Relaxed structures: P63/mmc Ti2AlC(0001) on Imm2 SrSi6N8(010)

9 cells of Ti2AlC(0001) on 2 of SrSi6N8(010), with [2-1-10] along [101]; the film is strained by +5.0% and −0.8% in the plane and −0.9% along its normal. The learned potential PET-MAD placed the film on the substrate, for up to three pairs of terminations. DFT then relaxed up to 6 Å on each side of the interface, with the rest of the substrate held and the rest of the film rigid, and the same atoms of each slab alone.

The interface (18 Al, 18 C, 64 N, 48 Si, 8 Sr and 36 Ti atoms), relaxed in r2SCAN+rVV10:
192
Lattice="4.8067 7.8632 0 -4.8067 7.8632 0 0 0 44.8" pbc="T T F"
N -1.866 6.347 7.156
N 2.941 6.347 7.156
N -4.241 7.866 7.242
N 0.566 7.866 7.242
N -1.865 9.38 7.158
N 2.942 9.38 7.158
Si -2.538 7.864 7.626
Si 2.269 7.864 7.626
Si -0.315 1.415 7.659
Si -0.315 6.452 7.656
Si -0.315 9.278 7.659
Si -0.315 14.315 7.656
Sr -2.384 3.936 8.794
Sr -2.384 11.799 8.794
N 0.28 2.337 8.89
N 0.281 5.532 8.887
N 0.28 10.2 8.89
N 0.281 13.395 8.887
Si -2.498 7.863 10.035
Si 2.309 7.863 10.035
Si -0.058 1.608 10.4
Si -0.058 6.256 10.399
Si -0.058 9.471 10.4
Si -0.058 14.119 10.399
N -4.168 7.864 10.571
N 0.639 7.864 10.571
N -1.759 6.43 10.713
N 3.048 6.43 10.713
N -1.76 9.294 10.713
N 3.047 9.294 10.713
N 0.65 2.502 11.694
N 0.65 5.361 11.693
N 0.65 10.366 11.694
N 0.65 13.225 11.693
N -1.75 3.931 11.816
N -1.75 11.794 11.816
Si -2.451 5.527 12.034
Si 2.356 5.527 12.034
Si -2.451 10.198 12.034
Si 2.355 10.198 12.034
Si -0.091 3.932 12.34
Si -0.092 11.795 12.34
Sr 0 0 13.518
N -2.136 6.226 13.518
N 2.671 6.226 13.518
Sr 0 7.863 13.518
N -2.136 9.501 13.518
N 2.671 9.501 13.518
Si -0.091 3.932 14.695
Si -0.092 11.795 14.695
Si -2.457 5.532 15.005
Si 2.349 5.532 15.005
Si -2.457 10.195 15.005
Si 2.349 10.195 15.005
N -1.753 3.932 15.219
N -1.753 11.795 15.219
N 0.646 2.5 15.347
N 0.646 5.363 15.347
N 0.646 10.363 15.347
N 0.646 13.226 15.347
N -1.757 6.432 16.323
N 3.05 6.432 16.323
N -1.757 9.294 16.323
N 3.05 9.294 16.323
N -4.156 7.863 16.45
N 0.65 7.863 16.45
Si -0.054 1.6 16.665
Si -0.054 6.263 16.665
Si -0.054 9.463 16.665
Si -0.054 14.126 16.665
Si -2.495 7.863 16.974
Si 2.312 7.863 16.974
N 0.268 2.294 18.152
Sr -2.403 3.932 18.152
Sr 2.403 3.932 18.152
N 0.268 5.569 18.152
N 0.268 10.157 18.152
N 0.268 13.432 18.152
Si -2.495 7.863 19.329
Si 2.312 7.863 19.329
Si -0.061 1.595 19.63
Si -0.056 6.271 19.631
Si -0.046 9.469 19.647
Si -0.058 14.114 19.645
N 0.647 7.867 19.842
N -4.158 7.857 19.858
N 3.038 9.311 19.948
N -1.763 6.43 19.981
N 3.049 6.429 19.98
N -1.75 9.29 20.004
N 0.644 2.53 20.911
N 0.652 5.383 20.943
N 0.658 10.338 21.003
N 0.626 13.198 20.977
N -1.749 3.945 21.088
N -1.758 11.79 21.113
Si -2.473 5.526 21.3
Si 2.349 5.533 21.302
Si -2.488 10.204 21.299
Si 2.389 10.19 21.307
Si -0.078 3.951 21.581
Si -0.107 11.764 21.656
Sr -0.183 7.906 22.727
N 2.869 9.492 22.74
N 2.717 6.22 22.774
N -2.216 6.274 22.773
N -2.234 9.491 22.787
Sr 0.048 15.615 22.757
Si 0.047 4.122 23.908
Si -0.013 11.6 24.05
Si -2.478 5.565 24.292
Si 2.647 10.157 24.269
N -1.624 4.01 24.378
Si 2.247 6.223 24.37
Si -2.549 9.915 24.379
N 0.661 5.57 24.648
N 0.957 10.305 24.745
N 0.627 13.129 24.739
N 0.73 2.796 24.763
N -1.451 11.22 25.026
Ti 0.211 1.628 26.391
Ti 1.907 4.176 26.359
Ti 0.239 6.711 26.414
Ti -1.397 4.19 26.512
Ti -2.968 6.813 26.471
Ti 3.47 6.806 26.487
Ti 1.824 9.421 26.511
Ti -1.279 9.502 26.519
Ti 0.21 12.003 26.532
C -1.352 7.658 27.529
C -1.363 2.433 27.619
C 0.219 5.038 27.58
C -2.958 5.054 27.6
C 1.832 7.633 27.572
C -4.554 7.689 27.552
C -2.942 10.309 27.566
C -1.344 12.918 27.602
C 0.253 10.293 27.695
Ti 0.259 3.291 28.705
Ti -1.365 5.941 28.733
Ti 1.838 5.902 28.701
Ti 0.247 8.498 28.722
Ti 3.453 8.521 28.706
Ti -2.95 8.555 28.693
Ti 0.252 13.791 28.732
Ti -1.38 11.17 28.77
Ti 1.85 11.165 28.767
Al 0.244 1.507 30.973
Al -1.358 4.128 30.973
Al 1.846 4.128 30.973
Al -2.961 6.749 30.973
Al 0.244 6.749 30.973
Al 3.448 6.749 30.973
Al -1.359 9.37 30.973
Al 1.846 9.37 30.973
Al 0.244 11.991 30.973
Ti 0.247 3.275 33.198
Ti -1.355 5.896 33.198
Ti 1.849 5.896 33.198
Ti -2.958 8.517 33.198
Ti 0.247 8.517 33.198
Ti 3.451 8.517 33.198
Ti -1.355 11.138 33.198
Ti 1.849 11.138 33.198
Ti 0.247 13.759 33.198
C -1.354 2.404 34.332
C -2.956 5.025 34.332
C 0.248 5.025 34.332
C -4.559 7.646 34.332
C -1.354 7.646 34.332
C 1.85 7.646 34.332
C -2.956 10.267 34.332
C 0.248 10.267 34.332
C -1.354 12.888 34.332
Ti 0.248 1.537 35.475
Ti -1.354 4.158 35.475
Ti 1.85 4.158 35.475
Ti -2.957 6.779 35.475
Ti 0.248 6.779 35.475
Ti 3.452 6.779 35.475
Ti -1.354 9.4 35.475
Ti 1.85 9.4 35.475
Ti 0.248 12.021 35.475
Al 0.253 3.317 37.688
Al -1.35 5.938 37.688
Al 1.855 5.938 37.688
Al -2.952 8.559 37.688
Al 0.253 8.559 37.688
Al 3.457 8.559 37.688
Al -1.349 11.18 37.688
Al 1.855 11.18 37.688
Al 0.253 13.801 37.688

The strained slab of P63/mmc Ti2AlC(0001) alone (18 Al, 18 C and 36 Ti atoms), relaxed in r2SCAN+rVV10:
72
Lattice="4.8067 7.8632 0 -4.8067 7.8632 0 0 0 25.6" pbc="T T F"
Ti 0.245 1.57 7.199
Ti -1.358 4.191 7.199
Ti 1.847 4.191 7.199
Ti -2.96 6.812 7.199
Ti 0.245 6.812 7.199
Ti 3.449 6.812 7.199
Ti -1.358 9.434 7.199
Ti 1.847 9.434 7.199
Ti 0.245 12.055 7.199
C -1.358 2.434 8.272
C -2.96 5.055 8.272
C 0.245 5.055 8.272
C -4.562 7.676 8.272
C -1.358 7.676 8.272
C 1.847 7.676 8.272
C -2.96 10.297 8.272
C 0.245 10.297 8.272
C -1.358 12.918 8.272
Ti 0.245 3.303 9.441
Ti -1.358 5.924 9.441
Ti 1.847 5.924 9.441
Ti -2.96 8.545 9.441
Ti 0.245 8.545 9.441
Ti 3.449 8.545 9.441
Ti -1.358 11.166 9.441
Ti 1.847 11.166 9.441
Ti 0.245 13.787 9.441
Al 0.243 1.52 11.679
Al -1.359 4.141 11.679
Al 1.846 4.141 11.679
Al -2.961 6.762 11.679
Al 0.243 6.762 11.679
Al 3.448 6.762 11.679
Al -1.359 9.383 11.679
Al 1.846 9.383 11.679
Al 0.243 12.004 11.679
Ti 0.247 3.287 13.905
Ti -1.356 5.909 13.905
Ti 1.849 5.908 13.905
Ti -2.958 8.53 13.905
Ti 0.247 8.53 13.905
Ti 3.451 8.53 13.905
Ti -1.356 11.151 13.905
Ti 1.849 11.151 13.905
Ti 0.247 13.772 13.905
C -1.354 2.416 15.038
C -2.957 5.037 15.038
C 0.248 5.037 15.038
C -4.559 7.658 15.038
C -1.354 7.658 15.038
C 1.85 7.658 15.038
C -2.957 10.279 15.038
C 0.248 10.279 15.038
C -1.354 12.9 15.038
Ti 0.247 1.549 16.181
Ti -1.355 4.17 16.181
Ti 1.85 4.17 16.181
Ti -2.957 6.791 16.181
Ti 0.247 6.791 16.181
Ti 3.452 6.791 16.181
Ti -1.355 9.412 16.181
Ti 1.85 9.412 16.181
Ti 0.247 12.034 16.181
Al 0.252 3.329 18.394
Al -1.35 5.95 18.394
Al 1.855 5.95 18.394
Al -2.952 8.571 18.394
Al 0.252 8.571 18.394
Al 3.457 8.571 18.394
Al -1.35 11.192 18.394
Al 1.855 11.192 18.394
Al 0.252 13.813 18.394

The interface (18 Al, 18 C, 64 N, 48 Si, 8 Sr and 36 Ti atoms), relaxed in r2SCAN+rVV10:
192
Lattice="4.8067 7.8632 0 -4.8067 7.8632 0 0 0 44.8" pbc="T T F"
N -1.866 6.347 7.231
N 2.941 6.347 7.231
N -1.865 9.38 7.233
N 2.942 9.38 7.233
N -4.241 7.866 7.317
N 0.566 7.866 7.317
Si -0.315 1.415 7.734
Si -0.315 6.452 7.731
Si -2.538 7.864 7.701
Si 2.269 7.864 7.701
Si -0.315 9.278 7.734
Si -0.315 14.315 7.731
Sr -2.384 3.936 8.869
Sr -2.384 11.799 8.869
N 0.28 2.337 8.965
N 0.281 5.532 8.963
N 0.28 10.2 8.965
N 0.281 13.395 8.963
Si -2.498 7.863 10.11
Si 2.309 7.863 10.11
Si -0.058 1.608 10.476
Si -0.058 6.256 10.475
Si -0.058 9.471 10.476
Si -0.058 14.119 10.475
N -4.168 7.864 10.647
N 0.639 7.864 10.647
N -1.759 6.43 10.788
N 3.048 6.43 10.788
N -1.76 9.294 10.788
N 3.047 9.294 10.788
N 0.65 2.502 11.769
N 0.65 5.361 11.768
N 0.65 10.366 11.769
N 0.65 13.225 11.768
N -1.75 3.931 11.891
N -1.75 11.794 11.891
Si -2.451 5.527 12.11
Si 2.356 5.527 12.11
Si -2.451 10.198 12.109
Si 2.355 10.198 12.109
Si -0.091 3.932 12.415
Si -0.092 11.795 12.415
Sr 0 0 13.593
N -2.136 6.226 13.593
N 2.671 6.226 13.593
Sr 0 7.863 13.593
N -2.136 9.501 13.593
N 2.671 9.501 13.593
Si -0.091 3.932 14.77
Si -0.092 11.795 14.77
Si -2.457 5.532 15.08
Si 2.349 5.532 15.08
Si -2.457 10.195 15.08
Si 2.349 10.195 15.08
N -1.753 3.932 15.295
N -1.753 11.795 15.295
N 0.646 2.5 15.422
N 0.646 5.363 15.422
N 0.646 10.363 15.422
N 0.646 13.226 15.422
N -1.757 6.432 16.398
N 3.05 6.432 16.398
N -1.757 9.294 16.398
N 3.05 9.294 16.398
N -4.156 7.863 16.526
N 0.65 7.863 16.526
Si -0.054 1.6 16.74
Si -0.054 6.263 16.74
Si -0.054 9.463 16.74
Si -0.054 14.126 16.74
Si -2.495 7.863 17.05
Si 2.312 7.863 17.05
N 0.268 2.294 18.227
Sr -2.403 3.932 18.227
Sr 2.403 3.932 18.227
N 0.268 5.569 18.227
N 0.268 10.157 18.227
N 0.268 13.432 18.227
Si -2.495 7.863 19.405
Si 2.312 7.863 19.405
Si -0.054 1.603 19.714
Si -0.058 6.263 19.718
Si -0.054 9.461 19.714
Si -0.052 14.128 19.71
N -4.158 7.865 19.925
N 0.651 7.862 19.93
N 3.048 6.426 20.041
N -1.762 9.303 20.037
N -1.758 6.438 20.074
N 3.05 9.294 20.06
N 0.643 2.492 21.044
N 0.638 5.356 21.037
N 0.644 10.376 21.023
N 0.645 13.232 21.032
N -1.763 11.793 21.149
N -1.754 3.928 21.171
Si -2.458 5.526 21.39
Si 2.342 5.528 21.356
Si -2.454 10.189 21.366
Si 2.341 10.198 21.375
Si -0.095 3.925 21.702
Si -0.103 11.802 21.677
N 2.685 6.247 22.824
Sr 4.754 7.863 22.785
N -2.094 9.473 22.835
N -2.121 6.185 22.89
Sr -0.026 7.805 22.938
N 2.673 9.497 22.855
Si -0.074 11.872 24.017
Si -0.011 3.914 24.071
Si -2.527 5.605 24.419
Si 2.394 5.638 24.356
Si -2.428 10.087 24.359
Si 2.331 10.093 24.384
N -1.752 11.789 24.588
N 0.656 2.4 24.689
N -1.684 3.898 24.663
N 0.704 5.385 24.698
N 0.678 10.499 24.704
N 0.536 13.364 24.671
Al -0.522 14.2 26.113
Al 0.281 1.438 26.293
Al 2.468 8.429 26.328
Al 0.695 5.917 26.509
Al -1.55 9.08 26.479
Al -1.885 11.774 26.549
Al -1.473 3.89 26.587
Al -2.064 6.549 26.595
Al 0.725 10.53 26.596
Ti 0.743 8.02 28.54
Ti 4.015 7.987 28.616
Ti 0.781 13.198 28.617
Ti 0.794 2.797 28.656
Ti -0.843 5.377 28.716
Ti 2.393 5.406 28.678
Ti -2.494 8.009 28.729
Ti -0.871 10.607 28.721
Ti 2.382 10.569 28.71
C 2.377 7.155 29.745
C -0.808 1.872 29.785
C -2.443 4.485 29.808
C 0.781 4.529 29.804
C -4.054 7.098 29.776
C -0.844 7.142 29.783
C 0.761 9.728 29.803
C -2.455 9.758 29.836
C -0.829 12.374 29.802
Ti -0.82 3.627 30.925
Ti -2.451 6.249 30.922
Ti 0.777 6.294 30.899
Ti -4.057 8.878 30.928
Ti -0.83 8.868 30.923
Ti 2.375 8.865 30.903
Ti -2.445 11.517 30.938
Ti 0.763 11.498 30.922
Ti -0.83 14.125 30.906
Al 0.767 2.807 33.181
Al -0.835 5.428 33.181
Al 2.37 5.428 33.181
Al -2.437 8.049 33.181
Al 0.767 8.049 33.181
Al 3.972 8.049 33.181
Al -0.835 10.67 33.181
Al 2.37 10.67 33.181
Al 0.767 13.291 33.181
Ti -0.836 3.655 35.417
Ti -2.438 6.276 35.417
Ti 0.766 6.276 35.417
Ti -4.04 8.897 35.417
Ti -0.836 8.897 35.417
Ti 2.369 8.897 35.417
Ti -2.438 11.518 35.417
Ti 0.766 11.518 35.417
Ti -0.836 14.139 35.417
C -0.837 1.902 36.556
C -2.439 4.523 36.556
C 0.766 4.523 36.556
C -4.041 7.144 36.556
C -0.836 7.144 36.556
C 2.368 7.144 36.556
C -2.439 9.765 36.556
C 0.766 9.765 36.556
C -0.837 12.386 36.556
Ti 0.765 2.769 37.664
Ti -0.837 5.39 37.664
Ti 2.367 5.39 37.664
Ti -2.439 8.011 37.664
Ti 0.765 8.011 37.664
Ti 3.97 8.011 37.664
Ti -0.837 10.632 37.664
Ti 2.367 10.632 37.664
Ti 0.765 13.253 37.664

The strained slab of P63/mmc Ti2AlC(0001) alone (18 Al, 18 C and 36 Ti atoms), relaxed in r2SCAN+rVV10:
72
Lattice="4.8067 7.8632 0 -4.8067 7.8632 0 0 0 25.6" pbc="T T F"
Al -0.756 3.87 7.181
Al -2.358 6.491 7.181
Al 0.847 6.491 7.181
Al -3.96 9.112 7.181
Al -0.756 9.112 7.181
Al 2.449 9.112 7.181
Al -2.358 11.733 7.181
Al 0.847 11.733 7.181
Al -0.756 14.354 7.181
Ti 0.846 3.022 9.377
Ti -0.756 5.643 9.377
Ti 2.449 5.643 9.377
Ti -2.358 8.264 9.377
Ti 0.846 8.264 9.377
Ti 4.051 8.264 9.377
Ti -0.756 10.885 9.377
Ti 2.449 10.885 9.377
Ti 0.846 13.506 9.377
C -0.756 2.15 10.527
C -2.358 4.771 10.527
C 0.846 4.771 10.527
C -3.96 7.392 10.527
C -0.756 7.392 10.527
C 2.449 7.392 10.527
C -2.358 10.013 10.527
C 0.846 10.013 10.527
C -0.756 12.634 10.527
Ti -0.756 3.904 11.643
Ti -2.358 6.525 11.643
Ti 0.846 6.525 11.643
Ti -3.96 9.146 11.643
Ti -0.756 9.146 11.643
Ti 2.449 9.146 11.643
Ti -2.358 11.768 11.643
Ti 0.846 11.768 11.643
Ti -0.756 14.389 11.643
Al 0.847 3.068 13.915
Al -0.756 5.689 13.915
Al 2.449 5.689 13.915
Al -2.358 8.31 13.915
Al 0.847 8.31 13.915
Al 4.051 8.31 13.915
Al -0.756 10.931 13.915
Al 2.449 10.931 13.915
Al 0.846 13.552 13.915
Ti -0.757 3.916 16.151
Ti -2.359 6.537 16.151
Ti 0.845 6.537 16.151
Ti -3.961 9.158 16.151
Ti -0.757 9.158 16.151
Ti 2.448 9.158 16.151
Ti -2.359 11.779 16.151
Ti 0.845 11.779 16.151
Ti -0.757 14.4 16.151
C -0.757 2.163 17.29
C -2.36 4.784 17.29
C 0.845 4.784 17.29
C -3.962 7.405 17.29
C -0.757 7.405 17.29
C 2.447 7.405 17.29
C -2.36 10.026 17.29
C 0.845 10.026 17.29
C -0.757 12.647 17.29
Ti 0.844 3.03 18.398
Ti -0.758 5.651 18.398
Ti 2.446 5.651 18.398
Ti -2.36 8.272 18.398
Ti 0.844 8.272 18.398
Ti 4.049 8.272 18.398
Ti -0.758 10.893 18.398
Ti 2.446 10.893 18.398
Ti 0.844 13.514 18.398
